Relaxed point defects in Sc8Co12ZnSi3 (P-3m1)

Each is one defect in a periodic cell, named by the atoms that it adds and removes. Nearby atoms may have rearranged, and its site needn't be the most stable one. Unless it was free, the lattice is the bulk crystal's, which may come from another functional.

One Sc vacancy (Co72Sc47Si18Zn6, net moment 0.9 μB), relaxed in r2SCAN:
143
Lattice="0 -8.4976 0 -7.3591 4.2488 0 0 0 -32.2233" pbc="T T T"
Zn -2.559 -4.188 -32.21
Zn 0 -0.122 -32.21
Zn -4.8 0.061 -32.21
Sc -2.453 -1.416 -31.71
Sc -4.906 2.833 -31.71
Co -2.511 -5.68 -30.161
Co -6.091 -3.584 -30.161
Co -1.243 -3.483 -30.161
Co -4.848 -1.431 -30.161
Co -1.268 0.665 -30.161
Co -6.116 0.766 -30.161
Co -3.739 -3.507 -30.137
Co 0 -1.484 -30.137
Co -3.621 0.742 -30.137
Sc 0 -5.665 -29.104
Sc -2.453 -1.416 -28.681
Sc -4.906 2.833 -28.681
Si -2.453 -4.249 -28.136
Si -4.906 0 -28.136
Si 0 0 -28.136
Sc -2.413 -7.058 -27.634
Sc 0 -2.879 -27.634
Sc -4.946 -2.81 -27.634
Co 0 -7.034 -26.18
Co -3.717 -4.979 -26.172
Co -1.185 -4.981 -26.18
Co -2.453 -2.79 -26.172
Co -6.174 -0.732 -26.18
Co -3.642 -0.73 -26.172
Co -1.264 -0.729 -26.172
Co -4.906 1.459 -26.172
Co -6.095 3.519 -26.172
Sc -4.901 -2.835 -24.718
Sc 0 -2.827 -24.718
Sc -2.458 1.413 -24.718
Si -2.452 -4.249 -24.188
Si -4.907 0 -24.188
Si 0 0.001 -24.188
Sc 0 -5.665 -23.665
Sc -2.453 -1.416 -23.652
Sc -4.906 2.833 -23.652
Co -1.262 -7.767 -22.194
Co -2.451 -5.708 -22.194
Co -6.097 -3.518 -22.194
Co -3.714 -3.521 -22.19
Co -1.189 -3.521 -22.194
Co -4.908 -1.459 -22.194
Co 0 -1.457 -22.19
Co -6.17 0.728 -22.194
Co -3.645 0.728 -22.19
Sc 0 -5.665 -20.737
Sc -2.453 -1.416 -20.735
Sc -4.906 2.833 -20.735
Si 0 -8.495 -20.206
Si -2.451 -4.25 -20.206
Si -4.908 -0.001 -20.206
Sc -4.905 -2.833 -19.643
Sc 0 -2.831 -19.643
Sc -2.454 1.416 -19.643
Co 0 -7.041 -18.178
Co -3.714 -4.976 -18.179
Co -1.192 -4.977 -18.178
Co -2.454 -2.793 -18.179
Co -6.167 -0.728 -18.178
Co -3.645 -0.728 -18.179
Co -1.261 -0.728 -18.179
Co -4.906 1.456 -18.179
Co -6.098 3.52 -18.179
Sc -2.452 -7.081 -16.676
Sc -4.907 -2.832 -16.676
Sc 0 -2.834 -16.676
Zn -2.454 -4.248 -16.114
Zn -4.905 0 -16.114
Zn 0 -0.001 -16.114
Sc 0 -5.665 -15.553
Sc -2.453 -1.416 -15.553
Sc -4.906 2.833 -15.553
Co -2.453 -5.705 -14.05
Co -6.098 -3.52 -14.05
Co -3.715 -3.52 -14.05
Co -1.192 -3.521 -14.05
Co -4.906 -1.456 -14.05
Co 0 -1.457 -14.05
Co -6.167 0.728 -14.05
Co -3.645 0.728 -14.05
Co -1.261 0.728 -14.05
Sc 0 -5.665 -12.586
Sc -2.453 -1.416 -12.586
Sc -4.906 2.833 -12.586
Si -2.454 -4.248 -12.023
Si -4.905 0 -12.023
Si 0 -0.001 -12.023
Sc -2.452 -7.081 -11.493
Sc -4.907 -2.832 -11.493
Sc 0 -2.834 -11.493
Co 0 -7.04 -10.037
Co -3.716 -4.977 -10.035
Co -1.191 -4.978 -10.037
Co -2.453 -2.791 -10.035
Co -6.169 -0.729 -10.037
Co -3.643 -0.729 -10.035
Co -1.262 -0.729 -10.035
Co -4.906 1.458 -10.035
Co -6.097 3.519 -10.035
Sc -4.905 -2.833 -8.572
Sc 0 -2.831 -8.572
Sc -2.455 1.415 -8.572
Si 0 -8.496 -8.041
Si -2.452 -4.25 -8.041
Si -4.907 -0.001 -8.041
Sc 0 -5.665 -7.519
Sc -2.453 -1.416 -7.512
Sc -4.906 2.833 -7.512
Co -2.453 -5.709 -6.053
Co -6.095 -3.519 -6.053
Co -3.719 -3.518 -6.053
Co -1.189 -3.518 -6.053
Co -4.906 -1.46 -6.053
Co 0 -1.462 -6.053
Co -6.17 0.73 -6.053
Co -3.64 0.731 -6.053
Co -1.265 0.73 -6.053
Sc 0 -5.665 -4.612
Sc -2.453 -1.416 -4.597
Sc -4.906 2.833 -4.597
Si -2.465 -4.242 -4.087
Si -4.894 0.007 -4.087
Si 0 -0.014 -4.087
Sc -4.901 -2.835 -3.46
Sc 0 -2.827 -3.46
Sc -2.458 1.413 -3.46
Co 0 -7.056 -2.109
Co -1.205 -4.97 -2.109
Co -6.155 -0.721 -2.109
Co -3.716 -4.973 -2.04
Co -2.457 -2.793 -2.04
Co -3.643 -0.724 -2.04
Co -1.259 -0.732 -2.04
Co -4.902 1.456 -2.04
Co -6.1 3.517 -2.04
Sc -2.126 -6.893 -0.405
Sc 0 -3.21 -0.405
Sc -5.233 -2.644 -0.405

One Co vacancy (Co71Sc48Si18Zn6, net moment 2 μB), relaxed in r2SCAN:
143
Lattice="0 -8.4976 0 -7.3591 4.2488 0 0 0 -32.2233" pbc="T T T"
Zn -2.453 -4.249 -32.218
Zn -4.906 -0.001 -32.215
Zn -7.358 4.249 -32.215
Sc -7.356 -1.418 -31.656
Sc -2.454 -1.414 -31.655
Sc -4.909 2.832 -31.655
Co -2.452 -5.702 -30.153
Co -6.091 -3.524 -30.152
Co -1.194 -3.523 -30.153
Co -4.9 -1.461 -30.152
Co -6.164 0.729 -30.151
Co -3.64 0.729 -30.154
Co -1.261 0.724 -30.151
Co -7.358 2.788 -30.154
Co -3.706 -3.525 -30.149
Sc -4.899 -5.667 -28.687
Sc -7.35 -1.421 -28.694
Sc -2.448 -1.421 -28.687
Si -2.443 -4.255 -28.111
Si -4.9 -0.003 -28.13
Si -7.354 4.245 -28.13
Sc -2.447 -7.079 -27.592
Sc -4.905 -2.833 -27.581
Sc 0 -2.839 -27.592
Co -1.168 -4.991 -26.151
Co -3.718 -4.977 -26.14
Co -7.341 -2.803 -26.141
Co -2.454 -2.789 -26.14
Co -6.149 -0.738 -26.141
Co -3.634 -0.733 -26.138
Co -1.252 -0.731 -26.138
Co -4.899 1.45 -26.138
Co -6.088 3.513 -26.138
Sc -7.348 1.41 -24.681
Sc -2.442 1.41 -24.681
Sc -4.899 -2.837 -24.641
Si -2.398 -4.281 -24.191
Si -7.344 -4.249 -24.134
Si -4.898 -0.012 -24.134
Sc -7.354 -1.419 -23.642
Sc -2.439 -1.414 -23.64
Sc -4.901 2.819 -23.64
Co -2.436 -5.663 -22.183
Co -1.22 -3.557 -22.183
Co -6.112 -3.458 -22.177
Co -4.967 -1.476 -22.177
Co -0.027 -1.459 -22.178
Co -1.318 0.696 -22.179
Co -6.168 0.794 -22.179
Co -3.656 0.753 -22.178
Sc -4.902 -5.666 -20.726
Sc -7.358 -1.417 -20.728
Sc -2.45 -1.419 -20.726
Si -2.409 -4.274 -20.18
Si -7.351 -4.249 -20.229
Si -4.902 -0.007 -20.229
Sc -2.445 -7.084 -19.652
Sc -4.906 -2.833 -19.68
Sc -7.352 1.411 -19.652
Co -3.722 -4.974 -18.189
Co -1.175 -4.987 -18.182
Co -7.348 -2.802 -18.187
Co -2.46 -2.787 -18.189
Co -6.154 -0.733 -18.187
Co -3.641 -0.725 -18.188
Co -1.256 -0.725 -18.191
Co -4.906 1.451 -18.191
Co -6.099 3.515 -18.188
Sc -2.456 -7.064 -16.689
Sc -4.909 -2.831 -16.696
Sc -0.017 -2.839 -16.689
Zn -2.452 -4.249 -16.131
Zn -4.908 0.004 -16.122
Zn -0.005 0 -16.122
Sc -7.357 -1.418 -15.555
Sc -2.46 -1.41 -15.565
Sc -4.915 2.835 -15.565
Co -2.456 -5.703 -14.058
Co -6.098 -3.521 -14.06
Co -3.715 -3.52 -14.062
Co -1.195 -3.519 -14.058
Co -4.906 -1.455 -14.06
Co -0.004 -1.456 -14.06
Co -6.169 0.73 -14.059
Co -3.647 0.731 -14.06
Co -1.264 0.729 -14.059
Sc -0.002 -5.664 -12.592
Sc -2.454 -1.416 -12.596
Sc -4.907 2.833 -12.596
Si -0.001 -8.496 -12.033
Si -2.454 -4.248 -12.03
Si -4.908 0 -12.033
Sc -4.907 -2.832 -11.501
Sc -0.001 -2.831 -11.501
Sc -2.454 1.416 -11.501
Co -0.001 -7.039 -10.047
Co -3.719 -4.977 -10.048
Co -1.19 -4.978 -10.048
Co -2.455 -2.789 -10.048
Co -6.17 -0.729 -10.047
Co -3.644 -0.729 -10.048
Co -1.264 -0.729 -10.047
Co -4.907 1.459 -10.047
Co -6.097 3.52 -10.048
Sc -4.907 -2.832 -8.585
Sc -0.001 -2.832 -8.585
Sc -2.454 1.417 -8.585
Si -2.454 -4.248 -8.06
Si -4.907 0.001 -8.058
Si -0.001 0.001 -8.058
Sc -0.001 -5.664 -7.531
Sc -2.454 -1.416 -7.532
Sc -4.907 2.833 -7.532
Co -2.454 -5.707 -6.068
Co -6.097 -3.519 -6.068
Co -3.717 -3.519 -6.068
Co -1.191 -3.519 -6.068
Co -4.907 -1.458 -6.068
Co -0.001 -1.458 -6.068
Co -6.171 0.73 -6.068
Co -3.644 0.73 -6.068
Co -1.264 0.73 -6.068
Sc -0.001 -5.665 -4.613
Sc -2.454 -1.416 -4.614
Sc -4.907 2.833 -4.614
Si -2.453 -4.249 -4.082
Si -4.907 0.001 -4.083
Si -0.001 0 -4.083
Sc -4.907 -2.832 -3.521
Sc 0 -2.832 -3.52
Sc -2.454 1.416 -3.52
Co 0.001 -7.042 -2.056
Co -3.715 -4.977 -2.056
Co -1.192 -4.977 -2.057
Co -2.454 -2.792 -2.056
Co -6.167 -0.729 -2.056
Co -3.645 -0.728 -2.057
Co -1.261 -0.728 -2.056
Co -4.906 1.456 -2.056
Co -6.098 3.521 -2.057
Sc -4.905 -2.833 -0.555
Sc 0 -2.833 -0.554
Sc -2.453 1.417 -0.554

One Zn vacancy (Co72Sc48Si18Zn5, net moment 0.4 μB), relaxed in r2SCAN:
143
Lattice="0 -8.4976 0 -7.3591 4.2488 0 0 0 -32.2233" pbc="T T T"
Sc 0 -5.692 -31.67
Sc -2.43 -1.403 -31.67
Sc -4.93 2.846 -31.67
Co -2.448 -5.715 -30.174
Co -6.13 -3.539 -30.156
Co -3.725 -3.52 -30.174
Co -1.186 -3.511 -30.174
Co -4.911 -1.466 -30.174
Co 0 -1.419 -30.156
Co -6.173 0.738 -30.174
Co -3.634 0.728 -30.174
Co -1.229 0.709 -30.156
Sc 0 -5.66 -28.708
Sc -2.458 -1.419 -28.708
Sc -4.901 2.83 -28.708
Si -2.453 -4.249 -28.158
Si -4.906 0 -28.158
Si 0 0 -28.104
Sc -4.905 -2.832 -27.618
Sc 0 -2.834 -27.618
Sc -2.454 1.417 -27.618
Co 0 -7.03 -26.162
Co -3.711 -4.978 -26.165
Co -1.192 -4.974 -26.165
Co -2.456 -2.794 -26.165
Co -6.167 -0.725 -26.165
Co -3.648 -0.73 -26.165
Co -1.271 -0.734 -26.162
Co -4.903 1.455 -26.165
Co -6.088 3.515 -26.162
Sc -4.908 -2.834 -24.707
Sc 0 -2.83 -24.707
Sc -2.451 1.415 -24.707
Si -2.453 -4.249 -24.17
Si -4.906 0 -24.17
Si 0 0 -24.189
Sc 0 -5.666 -23.649
Sc -2.453 -1.416 -23.649
Sc -4.907 2.833 -23.649
Co -2.453 -5.709 -22.186
Co -6.099 -3.521 -22.187
Co -3.718 -3.519 -22.186
Co -1.188 -3.518 -22.186
Co -4.907 -1.461 -22.186
Co 0 -1.455 -22.187
Co -6.171 0.731 -22.186
Co -3.641 0.73 -22.186
Co -1.26 0.728 -22.187
Sc 0 -5.665 -20.731
Sc -2.453 -1.416 -20.731
Sc -4.906 2.832 -20.731
Si -2.453 -4.249 -20.203
Si -4.906 0 -20.203
Si 0 0 -20.197
Sc -4.906 -2.832 -19.639
Sc 0 -2.833 -19.639
Sc -2.454 1.417 -19.639
Co 0 -7.04 -18.175
Co -3.714 -4.977 -18.175
Co -1.192 -4.976 -18.175
Co -2.453 -2.793 -18.175
Co -6.167 -0.728 -18.175
Co -3.646 -0.728 -18.175
Co -1.262 -0.729 -18.175
Co -4.906 1.456 -18.175
Co -6.097 3.52 -18.175
Sc -4.907 -2.833 -16.673
Sc 0 -2.832 -16.673
Sc -2.452 1.416 -16.673
Zn -2.453 -4.249 -16.112
Zn -4.906 0 -16.112
Zn 0 0 -16.112
Sc 0 -5.666 -15.551
Sc -2.452 -1.416 -15.551
Sc -4.907 2.833 -15.551
Co -2.453 -5.705 -14.049
Co -6.097 -3.52 -14.049
Co -3.714 -3.521 -14.049
Co -1.192 -3.521 -14.049
Co -4.906 -1.456 -14.049
Co 0 -1.457 -14.049
Co -6.167 0.728 -14.049
Co -3.646 0.728 -14.049
Co -1.262 0.729 -14.049
Sc 0 -5.664 -12.585
Sc -2.454 -1.417 -12.585
Sc -4.906 2.832 -12.585
Si -2.453 -4.249 -12.02
Si -4.906 0 -12.02
Si 0 0 -12.026
Sc -4.906 -2.832 -11.492
Sc 0 -2.833 -11.492
Sc -2.453 1.416 -11.492
Co 0 -7.042 -10.037
Co -3.718 -4.979 -10.038
Co -1.188 -4.98 -10.038
Co -2.453 -2.788 -10.038
Co -6.171 -0.731 -10.038
Co -3.641 -0.73 -10.038
Co -1.26 -0.728 -10.037
Co -4.907 1.461 -10.038
Co -6.099 3.521 -10.037
Sc -4.907 -2.833 -8.574
Sc 0 -2.832 -8.574
Sc -2.453 1.416 -8.574
Si -2.453 -4.249 -8.053
Si -4.906 0 -8.053
Si 0 0 -8.034
Sc 0 -5.668 -7.517
Sc -2.451 -1.415 -7.517
Sc -4.908 2.834 -7.517
Co -2.456 -5.703 -6.058
Co -6.088 -3.515 -6.061
Co -3.711 -3.519 -6.058
Co -1.192 -3.524 -6.058
Co -4.903 -1.455 -6.058
Co 0 -1.468 -6.061
Co -6.167 0.725 -6.058
Co -3.648 0.73 -6.058
Co -1.271 0.734 -6.061
Sc 0 -5.663 -4.606
Sc -2.454 -1.417 -4.606
Sc -4.905 2.832 -4.606
Si -2.453 -4.249 -4.065
Si -4.906 0 -4.065
Si 0 0 -4.119
Sc -4.901 -2.83 -3.515
Sc 0 -2.838 -3.515
Sc -2.458 1.419 -3.515
Co 0 -7.079 -2.068
Co -1.229 -0.709 -2.068
Co -6.13 3.539 -2.068
Co -3.725 -4.977 -2.049
Co -1.186 -4.986 -2.049
Co -2.448 -2.783 -2.049
Co -6.173 -0.738 -2.049
Co -3.634 -0.728 -2.049
Co -4.911 1.466 -2.049
Sc -4.93 -2.846 -0.553
Sc 0 -2.805 -0.553
Sc -2.43 1.403 -0.553
Zn -2.453 -4.249 0
Zn -4.906 0 0

One Si vacancy (Co72Sc48Si17Zn6, net moment 1.3 μB), relaxed in r2SCAN:
143
Lattice="0 -8.4976 0 -7.3591 4.2488 0 0 0 -32.2233" pbc="T T T"
Zn -2.453 -4.249 -32.201
Zn -4.906 0 -32.201
Sc 0 -5.637 -31.652
Sc -2.477 -1.43 -31.652
Sc -4.882 2.819 -31.652
Co -6.124 -3.536 -30.2
Co 0 -1.426 -30.2
Co -1.235 0.713 -30.2
Co -2.445 -5.715 -30.143
Co -3.726 -3.522 -30.143
Co -1.187 -3.509 -30.143
Co -4.914 -1.466 -30.143
Co -6.172 0.74 -30.143
Co -3.633 0.726 -30.143
Sc 0 -5.691 -28.688
Sc -2.43 -1.403 -28.688
Sc -4.929 2.846 -28.688
Si -2.453 -4.249 -28.134
Si -4.906 0 -28.134
Sc -4.9 -2.829 -27.613
Sc 0 -2.839 -27.613
Sc -2.459 1.42 -27.613
Co 0 -7.078 -26.152
Co -3.73 -4.975 -26.16
Co -1.186 -4.991 -26.16
Co -2.444 -2.78 -26.16
Co -6.174 -0.742 -26.16
Co -3.63 -0.727 -26.16
Co -1.229 -0.71 -26.152
Co -4.915 1.469 -26.16
Co -6.13 3.539 -26.152
Sc -4.901 -2.83 -24.69
Sc 0 -2.838 -24.69
Sc -2.458 1.419 -24.69
Si -2.453 -4.249 -24.178
Si -4.906 0 -24.178
Si 0 0 -24.093
Sc 0 -5.66 -23.627
Sc -2.457 -1.419 -23.627
Sc -4.902 2.83 -23.627
Co -2.458 -5.703 -22.178
Co -6.085 -3.513 -22.163
Co -3.71 -3.518 -22.178
Co -1.191 -3.526 -22.178
Co -4.901 -1.454 -22.178
Co 0 -1.471 -22.163
Co -6.168 0.723 -22.178
Co -3.649 0.731 -22.178
Co -1.274 0.736 -22.163
Sc 0 -5.669 -20.725
Sc -2.45 -1.415 -20.725
Sc -4.909 2.834 -20.725
Si -2.453 -4.249 -20.189
Si -4.906 0 -20.189
Si 0 0 -20.21
Sc -4.906 -2.833 -19.634
Sc 0 -2.832 -19.634
Sc -2.453 1.416 -19.634
Co 0 -7.047 -18.17
Co -3.716 -4.977 -18.169
Co -1.191 -4.979 -18.169
Co -2.452 -2.791 -18.169
Co -6.168 -0.73 -18.169
Co -3.643 -0.728 -18.169
Co -1.257 -0.725 -18.17
Co -4.907 1.458 -18.169
Co -6.103 3.523 -18.17
Sc -4.903 -2.831 -16.666
Sc 0 -2.836 -16.666
Sc -2.456 1.418 -16.666
Zn -2.453 -4.249 -16.108
Zn -4.906 0 -16.108
Zn 0 0 -16.105
Sc 0 -5.666 -15.548
Sc -2.453 -1.416 -15.548
Sc -4.907 2.833 -15.548
Co -2.453 -5.706 -14.046
Co -6.098 -3.521 -14.046
Co -3.714 -3.52 -14.046
Co -1.191 -3.521 -14.046
Co -4.906 -1.457 -14.046
Co 0 -1.456 -14.046
Co -6.168 0.728 -14.046
Co -3.645 0.729 -14.046
Co -1.261 0.728 -14.046
Sc 0 -5.664 -12.584
Sc -2.454 -1.417 -12.584
Sc -4.905 2.832 -12.584
Si -2.453 -4.249 -12.021
Si -4.906 0 -12.021
Si 0 0 -12.02
Sc -4.906 -2.833 -11.492
Sc 0 -2.833 -11.492
Sc -2.453 1.416 -11.492
Co 0 -7.038 -10.038
Co -3.716 -4.979 -10.038
Co -1.189 -4.978 -10.038
Co -2.453 -2.79 -10.038
Co -6.17 -0.729 -10.038
Co -3.643 -0.73 -10.038
Co -1.264 -0.73 -10.038
Co -4.906 1.459 -10.038
Co -6.095 3.519 -10.038
Sc -4.905 -2.832 -8.578
Sc 0 -2.834 -8.578
Sc -2.454 1.417 -8.578
Si 0 0 -8.053
Si -2.453 -4.249 -8.049
Si -4.906 0 -8.049
Sc 0 -5.665 -7.524
Sc -2.453 -1.416 -7.524
Sc -4.906 2.833 -7.524
Co -2.454 -5.709 -6.062
Co -6.097 -3.52 -6.063
Co -3.717 -3.518 -6.062
Co -1.188 -3.52 -6.062
Co -4.905 -1.46 -6.062
Co 0 -1.457 -6.063
Co -6.171 0.729 -6.062
Co -3.642 0.731 -6.062
Co -1.262 0.729 -6.063
Sc 0 -5.665 -4.609
Sc -2.453 -1.416 -4.609
Sc -4.906 2.833 -4.609
Si -2.453 -4.249 -4.081
Si -4.906 0 -4.081
Si 0 0 -4.074
Sc -4.904 -2.832 -3.521
Sc 0 -2.834 -3.521
Sc -2.455 1.417 -3.521
Co 0 -7.035 -2.066
Co -3.71 -4.979 -2.052
Co -1.192 -4.972 -2.052
Co -2.457 -2.795 -2.052
Co -6.167 -0.724 -2.052
Co -3.649 -0.73 -2.052
Co -1.267 -0.731 -2.066
Co -4.902 1.454 -2.052
Co -6.092 3.517 -2.066
Sc -4.911 -2.835 -0.561
Sc 0 -2.827 -0.561
Sc -2.448 1.413 -0.561
Zn 0 0 -0.036
